Relaxed structures from a DFT study of an adlayer of C6H6 on Si-terminated C49-TiSi2(021) (axes a < c < b)

They can include metastable forms and reference structures, such as a clean host or a free molecule. Learned potentials proposed many of the starting structures, and made any amorphous part.

A slab (C6H6Si84Ti42), relaxed in rev-vdW-DF2 with the first 70 atoms held:
138
Lattice="14.5656 0 0 -6.4782 13.0456 0 0 0 27.5" pbc="T T F"
Si 7.088 1.365 6
Si 4.082 3.228 6
Si 1.076 5.092 6
Si -1.93 6.956 6
Si 9.629 8.819 6
Si 6.623 10.683 6
Si 3.616 12.547 6
Si 0.186 0.299 6.371
Si 11.745 2.163 6.371
Si 8.739 4.027 6.371
Si 5.732 5.89 6.371
Si 2.726 7.754 6.371
Si -0.28 9.618 6.371
Si -3.286 11.481 6.371
Ti 4.557 0.638 7.026
Ti 1.551 2.502 7.026
Ti -1.455 4.365 7.026
Ti 10.104 6.229 7.026
Ti 7.098 8.092 7.026
Ti 4.091 9.956 7.026
Ti 1.085 11.82 7.026
Ti 9.312 1.595 7.299
Ti 6.306 3.459 7.299
Ti 3.3 5.322 7.299
Ti 0.293 7.186 7.299
Ti -2.713 9.05 7.299
Ti 8.846 10.913 7.299
Ti 5.84 12.777 7.299
Si 2.124 0.07 7.954
Si -0.882 1.933 7.954
Si 10.677 3.797 7.954
Si 7.671 5.661 7.954
Si 4.665 7.524 7.954
Si 1.658 9.388 7.954
Si -1.348 11.252 7.954
Si 6.78 0.868 8.325
Si 3.774 2.732 8.325
Si 0.768 4.595 8.325
Si -2.238 6.459 8.325
Si 9.321 8.323 8.325
Si 6.315 10.186 8.325
Si 3.309 12.05 8.325
Si 10.971 0.914 9.162
Si 7.964 2.778 9.162
Si 4.958 4.641 9.162
Si 1.952 6.505 9.162
Si -1.054 8.369 9.162
Si -4.061 10.232 9.162
Si 7.499 12.096 9.162
Si 1.062 1.712 9.533
Si 12.621 3.576 9.533
Si 9.615 5.44 9.533
Si 6.608 7.303 9.533
Si 3.602 9.167 9.533
Si 0.596 11.031 9.533
Si -2.41 12.894 9.533
Ti 8.439 0.187 10.188
Ti 5.433 2.051 10.188
Ti 2.427 3.915 10.188
Ti -0.579 5.778 10.188
Ti -3.586 7.642 10.188
Ti 7.974 9.506 10.188
Ti 4.967 11.369 10.188
Ti 13.194 1.145 10.46
Ti 10.188 3.008 10.46
Ti 7.182 4.872 10.46
Ti 4.176 6.736 10.46
Ti 1.169 8.599 10.46
Ti -1.837 10.463 10.46
Ti -4.843 12.326 10.46
Si 2.995 1.476 11.139
Si -0.01 3.339 11.139
Si 11.548 5.204 11.139
Si 8.542 7.067 11.14
Si 5.536 8.93 11.138
Si 2.53 10.793 11.14
Si -0.475 12.658 11.139
Si 10.633 0.369 11.522
Si 7.626 2.234 11.522
Si 4.62 4.098 11.522
Si 1.615 5.961 11.522
Si -1.391 7.824 11.522
Si -4.399 9.687 11.522
Si 7.161 11.551 11.521
Si 0.258 0.416 12.322
Si 11.817 2.279 12.322
Si 8.81 4.143 12.324
Si 5.806 6.008 12.314
Si 2.799 7.872 12.313
Si -0.208 9.734 12.324
Si -3.215 11.598 12.322
Si 4.967 1.3 12.811
Si 1.962 3.165 12.816
Si -1.045 5.027 12.811
Si 10.512 6.89 12.816
Si 7.506 8.754 12.816
Si 4.503 10.617 12.816
Si 1.495 12.48 12.817
Ti 9.351 1.657 13.34
Ti 6.342 3.525 13.341
Ti 3.341 5.389 13.339
Ti 0.337 7.248 13.341
Ti -2.675 9.112 13.341
Ti 8.885 10.976 13.34
Ti 5.879 12.84 13.34
Ti 2.499 0.677 13.608
Ti -0.506 2.54 13.607
Ti 11.053 4.402 13.608
Ti 8.04 6.265 13.61
Ti 5.038 8.126 13.604
Ti 2.036 9.988 13.61
Ti -0.973 11.857 13.608
Si 6.844 0.977 14.364
Si 3.846 2.839 14.362
Si 0.832 4.707 14.363
Si -2.17 6.565 14.364
Si 9.383 8.428 14.366
Si 6.379 10.289 14.369
Si 3.376 12.153 14.366
Si 0.122 0.196 14.638
Si 11.682 2.06 14.639
Si 8.675 3.923 14.64
Si 5.663 5.794 14.638
Si 2.671 7.649 14.636
Si -0.345 9.514 14.64
Si -3.351 11.379 14.639
H 2.07 4.307 17.524
H 4.478 3.687 17.611
C 2.831 5.083 17.63
C 4.182 4.736 17.677
C 2.453 6.426 17.715
H 1.395 6.697 17.685
C 5.156 5.733 17.803
C 3.427 7.423 17.845
H 6.213 5.459 17.852
C 4.779 7.076 17.888
H 3.131 8.471 17.914
H 5.54 7.853 17.978

A slab (C6H6Si84Ti42), relaxed in rev-vdW-DF2 with the first 70 atoms held:
138
Lattice="14.5656 0 0 -6.4782 13.0456 0 0 0 27.5" pbc="T T F"
Si 7.088 1.365 6
Si 4.082 3.228 6
Si 1.076 5.092 6
Si -1.93 6.956 6
Si 9.629 8.819 6
Si 6.623 10.683 6
Si 3.616 12.547 6
Si 0.186 0.299 6.371
Si 11.745 2.163 6.371
Si 8.739 4.027 6.371
Si 5.732 5.89 6.371
Si 2.726 7.754 6.371
Si -0.28 9.618 6.371
Si -3.286 11.481 6.371
Ti 4.557 0.638 7.026
Ti 1.551 2.502 7.026
Ti -1.455 4.365 7.026
Ti 10.104 6.229 7.026
Ti 7.098 8.092 7.026
Ti 4.091 9.956 7.026
Ti 1.085 11.82 7.026
Ti 9.312 1.595 7.299
Ti 6.306 3.459 7.299
Ti 3.3 5.322 7.299
Ti 0.293 7.186 7.299
Ti -2.713 9.05 7.299
Ti 8.846 10.913 7.299
Ti 5.84 12.777 7.299
Si 2.124 0.07 7.954
Si -0.882 1.933 7.954
Si 10.677 3.797 7.954
Si 7.671 5.661 7.954
Si 4.665 7.524 7.954
Si 1.658 9.388 7.954
Si -1.348 11.252 7.954
Si 6.78 0.868 8.325
Si 3.774 2.732 8.325
Si 0.768 4.595 8.325
Si -2.238 6.459 8.325
Si 9.321 8.323 8.325
Si 6.315 10.186 8.325
Si 3.309 12.05 8.325
Si 10.971 0.914 9.162
Si 7.964 2.778 9.162
Si 4.958 4.641 9.162
Si 1.952 6.505 9.162
Si -1.054 8.369 9.162
Si -4.061 10.232 9.162
Si 7.499 12.096 9.162
Si 1.062 1.712 9.533
Si 12.621 3.576 9.533
Si 9.615 5.44 9.533
Si 6.608 7.303 9.533
Si 3.602 9.167 9.533
Si 0.596 11.031 9.533
Si -2.41 12.894 9.533
Ti 8.439 0.187 10.188
Ti 5.433 2.051 10.188
Ti 2.427 3.915 10.188
Ti -0.579 5.778 10.188
Ti -3.586 7.642 10.188
Ti 7.974 9.506 10.188
Ti 4.967 11.369 10.188
Ti 13.194 1.145 10.46
Ti 10.188 3.008 10.46
Ti 7.182 4.872 10.46
Ti 4.176 6.736 10.46
Ti 1.169 8.599 10.46
Ti -1.837 10.463 10.46
Ti -4.843 12.326 10.46
Si 2.995 1.476 11.139
Si -0.011 3.339 11.139
Si 11.549 5.202 11.139
Si 8.543 7.067 11.139
Si 5.538 8.929 11.138
Si 2.531 10.796 11.137
Si -0.478 12.658 11.137
Si 10.632 0.369 11.521
Si 7.627 2.233 11.523
Si 4.62 4.096 11.522
Si 1.614 5.96 11.522
Si -1.392 7.823 11.522
Si -4.399 9.687 11.522
Si 7.161 11.552 11.522
Si 0.257 0.415 12.324
Si 11.819 2.281 12.31
Si 8.81 4.143 12.323
Si 5.804 6.005 12.322
Si 2.798 7.87 12.322
Si -0.208 9.733 12.322
Si -3.215 11.597 12.322
Si 4.966 1.298 12.813
Si 1.959 3.162 12.813
Si -1.045 5.027 12.816
Si 10.514 6.889 12.813
Si 7.507 8.754 12.815
Si 4.506 10.611 12.804
Si 1.488 12.483 12.808
Ti 9.356 1.655 13.342
Ti 6.346 3.52 13.342
Ti 3.337 5.385 13.341
Ti 0.333 7.25 13.34
Ti -2.674 9.111 13.341
Ti 8.885 10.976 13.341
Ti 5.875 12.842 13.339
Ti 2.498 0.675 13.608
Ti -0.512 2.539 13.608
Ti 11.054 4.399 13.605
Ti 8.046 6.265 13.608
Ti 5.039 8.128 13.607
Ti 2.036 9.997 13.606
Ti -0.974 11.856 13.607
Si 3.377 12.155 14.341
Si 6.843 0.975 14.364
Si 3.839 2.837 14.365
Si 0.835 4.699 14.366
Si -2.175 6.564 14.365
Si 9.387 8.428 14.364
Si 6.379 10.294 14.365
Si 0.118 0.196 14.642
Si 11.683 2.068 14.635
Si 8.678 3.922 14.64
Si 5.668 5.787 14.639
Si 2.661 7.654 14.639
Si -0.34 9.515 14.639
Si -3.351 11.378 14.639
H 1.724 12.7 17.641
C 11.583 0.086 17.718
C 9.165 0.169 17.683
C 9.21 1.564 17.72
H 8.281 2.139 17.716
H 3.837 11.385 17.65
C 3.873 12.475 17.683
H 6.032 12.554 17.712
C 11.629 1.483 17.753
H 12.592 1.998 17.788
C 10.441 2.222 17.758
H 10.479 3.313 17.786

A slab (C6H6Si84Ti42), relaxed in rev-vdW-DF2 with the first 70 atoms held:
138
Lattice="14.5656 0 0 -6.4782 13.0456 0 0 0 27.5" pbc="T T F"
Si 7.088 1.365 6
Si 4.082 3.228 6
Si 1.076 5.092 6
Si -1.93 6.956 6
Si 9.629 8.819 6
Si 6.623 10.683 6
Si 3.616 12.547 6
Si 0.186 0.299 6.371
Si 11.745 2.163 6.371
Si 8.739 4.027 6.371
Si 5.732 5.89 6.371
Si 2.726 7.754 6.371
Si -0.28 9.618 6.371
Si -3.286 11.481 6.371
Ti 4.557 0.638 7.026
Ti 1.551 2.502 7.026
Ti -1.455 4.365 7.026
Ti 10.104 6.229 7.026
Ti 7.098 8.092 7.026
Ti 4.091 9.956 7.026
Ti 1.085 11.82 7.026
Ti 9.312 1.595 7.299
Ti 6.306 3.459 7.299
Ti 3.3 5.322 7.299
Ti 0.293 7.186 7.299
Ti -2.713 9.05 7.299
Ti 8.846 10.913 7.299
Ti 5.84 12.777 7.299
Si 2.124 0.07 7.954
Si -0.882 1.933 7.954
Si 10.677 3.797 7.954
Si 7.671 5.661 7.954
Si 4.665 7.524 7.954
Si 1.658 9.388 7.954
Si -1.348 11.252 7.954
Si 6.78 0.868 8.325
Si 3.774 2.732 8.325
Si 0.768 4.595 8.325
Si -2.238 6.459 8.325
Si 9.321 8.323 8.325
Si 6.315 10.186 8.325
Si 3.309 12.05 8.325
Si 10.971 0.914 9.162
Si 7.964 2.778 9.162
Si 4.958 4.641 9.162
Si 1.952 6.505 9.162
Si -1.054 8.369 9.162
Si -4.061 10.232 9.162
Si 7.499 12.096 9.162
Si 1.062 1.712 9.533
Si 12.621 3.576 9.533
Si 9.615 5.44 9.533
Si 6.608 7.303 9.533
Si 3.602 9.167 9.533
Si 0.596 11.031 9.533
Si -2.41 12.894 9.533
Ti 8.439 0.187 10.188
Ti 5.433 2.051 10.188
Ti 2.427 3.915 10.188
Ti -0.579 5.778 10.188
Ti -3.586 7.642 10.188
Ti 7.974 9.506 10.188
Ti 4.967 11.369 10.188
Ti 13.194 1.145 10.46
Ti 10.188 3.008 10.46
Ti 7.182 4.872 10.46
Ti 4.176 6.736 10.46
Ti 1.169 8.599 10.46
Ti -1.837 10.463 10.46
Ti -4.843 12.326 10.46
Si 2.995 1.476 11.139
Si -0.01 3.339 11.139
Si 11.548 5.204 11.139
Si 8.542 7.067 11.14
Si 5.536 8.93 11.138
Si 2.53 10.793 11.14
Si -0.475 12.658 11.139
Si 10.633 0.369 11.522
Si 7.626 2.234 11.522
Si 4.62 4.098 11.522
Si 1.616 5.961 11.522
Si -1.391 7.824 11.522
Si -4.399 9.687 11.522
Si 7.161 11.551 11.521
Si 0.258 0.416 12.322
Si 11.817 2.279 12.322
Si 8.81 4.143 12.324
Si 5.806 6.008 12.313
Si 2.799 7.872 12.313
Si -0.208 9.734 12.324
Si -3.215 11.598 12.322
Si 4.967 1.3 12.811
Si 1.962 3.165 12.816
Si -1.045 5.027 12.812
Si 10.512 6.89 12.816
Si 7.506 8.755 12.816
Si 4.503 10.617 12.816
Si 1.495 12.48 12.817
Ti 9.351 1.657 13.34
Ti 6.342 3.525 13.341
Ti 3.342 5.389 13.339
Ti 0.337 7.248 13.341
Ti -2.675 9.112 13.341
Ti 8.885 10.976 13.34
Ti 5.879 12.839 13.34
Ti 2.5 0.677 13.608
Ti -0.506 2.54 13.607
Ti 11.053 4.402 13.608
Ti 8.04 6.265 13.61
Ti 5.038 8.126 13.604
Ti 2.036 9.988 13.61
Ti -0.974 11.857 13.608
Si 6.844 0.977 14.364
Si 3.845 2.84 14.363
Si 0.832 4.707 14.364
Si -2.17 6.565 14.364
Si 9.383 8.428 14.366
Si 6.379 10.289 14.369
Si 3.376 12.153 14.366
Si 0.122 0.196 14.638
Si 11.682 2.059 14.639
Si 8.675 3.923 14.64
Si 5.664 5.795 14.637
Si 2.671 7.649 14.636
Si -0.345 9.515 14.64
Si -3.351 11.379 14.639
H 2.096 4.338 17.534
H 4.5 3.7 17.613
C 2.863 5.109 17.637
C 4.212 4.751 17.68
C 2.496 6.454 17.722
H 1.44 6.733 17.695
H 6.248 5.459 17.847
C 5.194 5.74 17.802
C 3.478 7.444 17.847
C 4.827 7.087 17.887
H 3.19 8.495 17.914
H 5.595 7.859 17.973

A slab (C6H6Si84Ti42), relaxed in rev-vdW-DF2 with the first 70 atoms held:
138
Lattice="14.5656 0 0 -6.4782 13.0456 0 0 0 27.5" pbc="T T F"
Si 7.088 1.365 6
Si 4.082 3.228 6
Si 1.076 5.092 6
Si -1.93 6.956 6
Si 9.629 8.819 6
Si 6.623 10.683 6
Si 3.616 12.547 6
Si 0.186 0.299 6.371
Si 11.745 2.163 6.371
Si 8.739 4.027 6.371
Si 5.732 5.89 6.371
Si 2.726 7.754 6.371
Si -0.28 9.618 6.371
Si -3.286 11.481 6.371
Ti 4.557 0.638 7.026
Ti 1.551 2.502 7.026
Ti -1.455 4.365 7.026
Ti 10.104 6.229 7.026
Ti 7.098 8.092 7.026
Ti 4.091 9.956 7.026
Ti 1.085 11.82 7.026
Ti 9.312 1.595 7.299
Ti 6.306 3.459 7.299
Ti 3.3 5.322 7.299
Ti 0.293 7.186 7.299
Ti -2.713 9.05 7.299
Ti 8.846 10.913 7.299
Ti 5.84 12.777 7.299
Si 2.124 0.07 7.954
Si -0.882 1.933 7.954
Si 10.677 3.797 7.954
Si 7.671 5.661 7.954
Si 4.665 7.524 7.954
Si 1.658 9.388 7.954
Si -1.348 11.252 7.954
Si 6.78 0.868 8.325
Si 3.774 2.732 8.325
Si 0.768 4.595 8.325
Si -2.238 6.459 8.325
Si 9.321 8.323 8.325
Si 6.315 10.186 8.325
Si 3.309 12.05 8.325
Si 10.971 0.914 9.162
Si 7.964 2.778 9.162
Si 4.958 4.641 9.162
Si 1.952 6.505 9.162
Si -1.054 8.369 9.162
Si -4.061 10.232 9.162
Si 7.499 12.096 9.162
Si 1.062 1.712 9.533
Si 12.621 3.576 9.533
Si 9.615 5.44 9.533
Si 6.608 7.303 9.533
Si 3.602 9.167 9.533
Si 0.596 11.031 9.533
Si -2.41 12.894 9.533
Ti 8.439 0.187 10.188
Ti 5.433 2.051 10.188
Ti 2.427 3.915 10.188
Ti -0.579 5.778 10.188
Ti -3.586 7.642 10.188
Ti 7.974 9.506 10.188
Ti 4.967 11.369 10.188
Ti 13.194 1.145 10.46
Ti 10.188 3.008 10.46
Ti 7.182 4.872 10.46
Ti 4.176 6.736 10.46
Ti 1.169 8.599 10.46
Ti -1.837 10.463 10.46
Ti -4.843 12.326 10.46
Si 2.995 1.476 11.139
Si -0.01 3.339 11.139
Si 11.548 5.204 11.139
Si 8.542 7.067 11.14
Si 5.536 8.93 11.138
Si 2.53 10.793 11.14
Si -0.475 12.658 11.139
Si 10.633 0.369 11.522
Si 7.626 2.234 11.522
Si 4.62 4.098 11.522
Si 1.615 5.961 11.522
Si -1.391 7.824 11.522
Si -4.399 9.687 11.522
Si 7.161 11.551 11.521
Si 0.258 0.416 12.322
Si 11.817 2.279 12.322
Si 8.81 4.143 12.324
Si 5.806 6.009 12.312
Si 2.799 7.872 12.313
Si -0.208 9.734 12.324
Si -3.215 11.597 12.322
Si 4.967 1.3 12.811
Si 1.962 3.165 12.816
Si -1.044 5.027 12.812
Si 10.513 6.89 12.816
Si 7.506 8.755 12.816
Si 4.502 10.617 12.816
Si 1.496 12.48 12.816
Ti 9.351 1.657 13.341
Ti 6.342 3.526 13.341
Ti 3.341 5.39 13.339
Ti 0.337 7.249 13.341
Ti -2.675 9.112 13.34
Ti 8.885 10.976 13.34
Ti 5.879 12.84 13.34
Ti 2.5 0.677 13.607
Ti -0.505 2.54 13.608
Ti 11.053 4.402 13.608
Ti 8.04 6.265 13.61
Ti 5.037 8.126 13.604
Ti 2.035 9.988 13.609
Ti -0.973 11.857 13.608
Si 6.844 0.977 14.364
Si 3.846 2.839 14.364
Si 0.833 4.707 14.364
Si -2.169 6.565 14.364
Si 9.383 8.428 14.366
Si 6.379 10.29 14.369
Si 3.376 12.153 14.366
Si 0.122 0.196 14.638
Si 11.682 2.059 14.639
Si 8.675 3.923 14.64
Si 5.664 5.795 14.636
Si 2.671 7.651 14.637
Si -0.345 9.514 14.64
Si -3.351 11.379 14.639
H 3.037 3.853 17.529
C 3.378 4.885 17.633
H 1.383 5.711 17.61
H 5.47 4.347 17.692
C 4.745 5.164 17.719
C 2.451 5.927 17.677
C 5.185 6.487 17.847
C 2.891 7.25 17.802
H 2.165 8.065 17.849
H 6.253 6.703 17.913
C 4.258 7.53 17.887
H 4.601 8.562 17.975

A slab (C6H6Si84Ti42), relaxed in rev-vdW-DF2 with the first 70 atoms held:
138
Lattice="14.5656 0 0 -6.4782 13.0456 0 0 0 27.5" pbc="T T F"
Si 7.088 1.365 6
Si 4.082 3.228 6
Si 1.076 5.092 6
Si -1.93 6.956 6
Si 9.629 8.819 6
Si 6.623 10.683 6
Si 3.616 12.547 6
Si 0.186 0.299 6.371
Si 11.745 2.163 6.371
Si 8.739 4.027 6.371
Si 5.732 5.89 6.371
Si 2.726 7.754 6.371
Si -0.28 9.618 6.371
Si -3.286 11.481 6.371
Ti 4.557 0.638 7.026
Ti 1.551 2.502 7.026
Ti -1.455 4.365 7.026
Ti 10.104 6.229 7.026
Ti 7.098 8.092 7.026
Ti 4.091 9.956 7.026
Ti 1.085 11.82 7.026
Ti 9.312 1.595 7.299
Ti 6.306 3.459 7.299
Ti 3.3 5.322 7.299
Ti 0.293 7.186 7.299
Ti -2.713 9.05 7.299
Ti 8.846 10.913 7.299
Ti 5.84 12.777 7.299
Si 2.124 0.07 7.954
Si -0.882 1.933 7.954
Si 10.677 3.797 7.954
Si 7.671 5.661 7.954
Si 4.665 7.524 7.954
Si 1.658 9.388 7.954
Si -1.348 11.252 7.954
Si 6.78 0.868 8.325
Si 3.774 2.732 8.325
Si 0.768 4.595 8.325
Si -2.238 6.459 8.325
Si 9.321 8.323 8.325
Si 6.315 10.186 8.325
Si 3.309 12.05 8.325
Si 10.971 0.914 9.162
Si 7.964 2.778 9.162
Si 4.958 4.641 9.162
Si 1.952 6.505 9.162
Si -1.054 8.369 9.162
Si -4.061 10.232 9.162
Si 7.499 12.096 9.162
Si 1.062 1.712 9.533
Si 12.621 3.576 9.533
Si 9.615 5.44 9.533
Si 6.608 7.303 9.533
Si 3.602 9.167 9.533
Si 0.596 11.031 9.533
Si -2.41 12.894 9.533
Ti 8.439 0.187 10.188
Ti 5.433 2.051 10.188
Ti 2.427 3.915 10.188
Ti -0.579 5.778 10.188
Ti -3.586 7.642 10.188
Ti 7.974 9.506 10.188
Ti 4.967 11.369 10.188
Ti 13.194 1.145 10.46
Ti 10.188 3.008 10.46
Ti 7.182 4.872 10.46
Ti 4.176 6.736 10.46
Ti 1.169 8.599 10.46
Ti -1.837 10.463 10.46
Ti -4.843 12.326 10.46
Si 2.995 1.476 11.14
Si -0.011 3.339 11.138
Si 11.549 5.202 11.14
Si 8.543 7.067 11.139
Si 5.536 8.931 11.139
Si 2.531 10.794 11.139
Si -0.477 12.658 11.139
Si 10.634 0.369 11.522
Si 7.627 2.233 11.522
Si 4.62 4.096 11.522
Si 1.614 5.96 11.521
Si -1.392 7.823 11.522
Si -4.399 9.688 11.522
Si 7.161 11.553 11.522
Si 0.259 0.417 12.313
Si 11.818 2.281 12.313
Si 8.811 4.143 12.324
Si 5.804 6.006 12.322
Si 2.798 7.871 12.322
Si -0.208 9.733 12.322
Si -3.215 11.598 12.324
Si 4.966 1.299 12.816
Si 1.959 3.163 12.816
Si -1.045 5.026 12.816
Si 10.514 6.889 12.816
Si 7.507 8.755 12.811
Si 4.503 10.619 12.815
Si 1.496 12.481 12.811
Ti 9.355 1.657 13.341
Ti 6.344 3.521 13.34
Ti 3.338 5.385 13.34
Ti 0.333 7.248 13.34
Ti -2.674 9.111 13.341
Ti 8.883 10.98 13.341
Ti 5.881 12.845 13.339
Ti 2.493 0.674 13.61
Ti -0.51 2.535 13.604
Ti 11.054 4.397 13.61
Ti 8.045 6.266 13.608
Ti 5.04 8.131 13.607
Ti 2.035 9.994 13.608
Ti -0.972 11.856 13.608
Si 6.85 0.973 14.364
Si 3.836 2.838 14.366
Si 0.832 4.698 14.369
Si -2.171 6.561 14.366
Si 9.385 8.431 14.364
Si 6.386 10.294 14.363
Si 3.374 12.161 14.362
Si 0.116 0.203 14.636
Si 11.689 2.059 14.637
Si 8.674 3.923 14.64
Si 5.668 5.788 14.639
Si 2.662 7.651 14.638
Si -0.343 9.514 14.639
Si -3.35 11.378 14.64
H 5.964 11.164 17.592
H 4.012 12.704 17.617
C 11.503 0.06 17.681
C 6.12 12.242 17.668
C -0.47 1.094 17.846
C 11.703 1.441 17.773
H 10.844 2.116 17.798
H 8.272 12.08 17.752
C 7.416 12.758 17.75
H 0.543 1.495 17.907
C 13 1.958 17.857
H -1.411 3.036 17.921

A slab (C12H12Si84Ti42), relaxed in rev-vdW-DF2 with the first 70 atoms held:
150
Lattice="14.5656 0 0 -6.4782 13.0456 0 0 0 27.5" pbc="T T F"
Si 7.088 1.365 6
Si 4.082 3.228 6
Si 1.076 5.092 6
Si -1.93 6.956 6
Si 9.629 8.819 6
Si 6.623 10.683 6
Si 3.616 12.547 6
Si 0.186 0.299 6.371
Si 11.745 2.163 6.371
Si 8.739 4.027 6.371
Si 5.732 5.89 6.371
Si 2.726 7.754 6.371
Si -0.28 9.618 6.371
Si -3.286 11.481 6.371
Ti 4.557 0.638 7.026
Ti 1.551 2.502 7.026
Ti -1.455 4.365 7.026
Ti 10.104 6.229 7.026
Ti 7.098 8.092 7.026
Ti 4.091 9.956 7.026
Ti 1.085 11.82 7.026
Ti 9.312 1.595 7.299
Ti 6.306 3.459 7.299
Ti 3.3 5.322 7.299
Ti 0.293 7.186 7.299
Ti -2.713 9.05 7.299
Ti 8.846 10.913 7.299
Ti 5.84 12.777 7.299
Si 2.124 0.07 7.954
Si -0.882 1.933 7.954
Si 10.677 3.797 7.954
Si 7.671 5.661 7.954
Si 4.665 7.524 7.954
Si 1.658 9.388 7.954
Si -1.348 11.252 7.954
Si 6.78 0.868 8.325
Si 3.774 2.732 8.325
Si 0.768 4.595 8.325
Si -2.238 6.459 8.325
Si 9.321 8.323 8.325
Si 6.315 10.186 8.325
Si 3.309 12.05 8.325
Si 10.971 0.914 9.162
Si 7.964 2.778 9.162
Si 4.958 4.641 9.162
Si 1.952 6.505 9.162
Si -1.054 8.369 9.162
Si -4.061 10.232 9.162
Si 7.499 12.096 9.162
Si 1.062 1.712 9.533
Si 12.621 3.576 9.533
Si 9.615 5.44 9.533
Si 6.608 7.303 9.533
Si 3.602 9.167 9.533
Si 0.596 11.031 9.533
Si -2.41 12.894 9.533
Ti 8.439 0.187 10.188
Ti 5.433 2.051 10.188
Ti 2.427 3.915 10.188
Ti -0.579 5.778 10.188
Ti -3.586 7.642 10.188
Ti 7.974 9.506 10.188
Ti 4.967 11.369 10.188
Ti 13.194 1.145 10.46
Ti 10.188 3.008 10.46
Ti 7.182 4.872 10.46
Ti 4.176 6.736 10.46
Ti 1.169 8.599 10.46
Ti -1.837 10.463 10.46
Ti -4.843 12.326 10.46
Si 2.996 1.475 11.139
Si -0.011 3.34 11.14
Si 11.549 5.203 11.139
Si 8.542 7.067 11.138
Si 5.537 8.93 11.139
Si 2.53 10.795 11.14
Si -0.477 12.658 11.14
Si 10.634 0.371 11.523
Si 7.626 2.235 11.522
Si 4.623 4.098 11.522
Si 1.616 5.961 11.523
Si -1.392 7.826 11.522
Si -4.398 9.69 11.521
Si 7.163 11.553 11.522
Si 0.259 0.418 12.317
Si 11.818 2.28 12.326
Si 8.813 4.146 12.313
Si 5.807 6.011 12.313
Si 2.799 7.871 12.324
Si -0.209 9.736 12.325
Si -3.212 11.6 12.316
Si 4.968 1.303 12.817
Si 1.964 3.164 12.814
Si -1.045 5.027 12.819
Si 10.514 6.891 12.81
Si 7.51 8.756 12.819
Si 4.502 10.618 12.813
Si 1.494 12.483 12.815
Ti 9.349 1.663 13.342
Ti 6.349 3.528 13.34
Ti 3.344 5.386 13.342
Ti 0.332 7.249 13.342
Ti -2.676 9.116 13.341
Ti 8.889 10.98 13.337
Ti 5.884 12.839 13.343
Ti 2.501 0.674 13.604
Ti -0.503 2.535 13.611
Ti 11.048 4.403 13.61
Ti 8.045 6.265 13.605
Ti 5.044 8.127 13.61
Ti 2.033 9.995 13.609
Ti -0.978 11.86 13.61
Si 6.848 0.978 14.366
Si 3.84 2.841 14.367
Si 0.839 4.7 14.367
Si -2.178 6.569 14.366
Si 9.396 8.426 14.364
Si 6.379 10.297 14.364
Si 3.376 12.159 14.365
Si 0.132 0.192 14.638
Si 11.682 2.059 14.643
Si 8.672 3.933 14.636
Si 5.677 5.789 14.635
Si 2.663 7.652 14.641
Si -0.346 9.516 14.641
Si -3.357 11.384 14.639
H 7.832 9.364 17.486
H 6.984 1.907 17.603
H 4.798 3.096 17.595
H -4.261 9.1 17.604
C 8.47 10.24 17.624
C 6.953 2.994 17.692
C 5.727 3.661 17.689
C -4.709 10.092 17.686
C 7.898 11.51 17.724
H 6.813 11.624 17.674
H 9.101 3.199 17.811
C 8.142 3.722 17.8
C 5.689 5.054 17.797
H 4.729 5.575 17.804
C -3.892 11.218 17.839
C 8.105 5.116 17.907
C 6.88 5.781 17.907
H -2.808 11.1 17.895
C -4.465 12.489 17.937
C -5.852 12.635 17.881
H 2.652 0.322 18.047
H 0.178 0.581 17.964
H 9.036 5.682 17.98
H 6.848 6.869 17.985
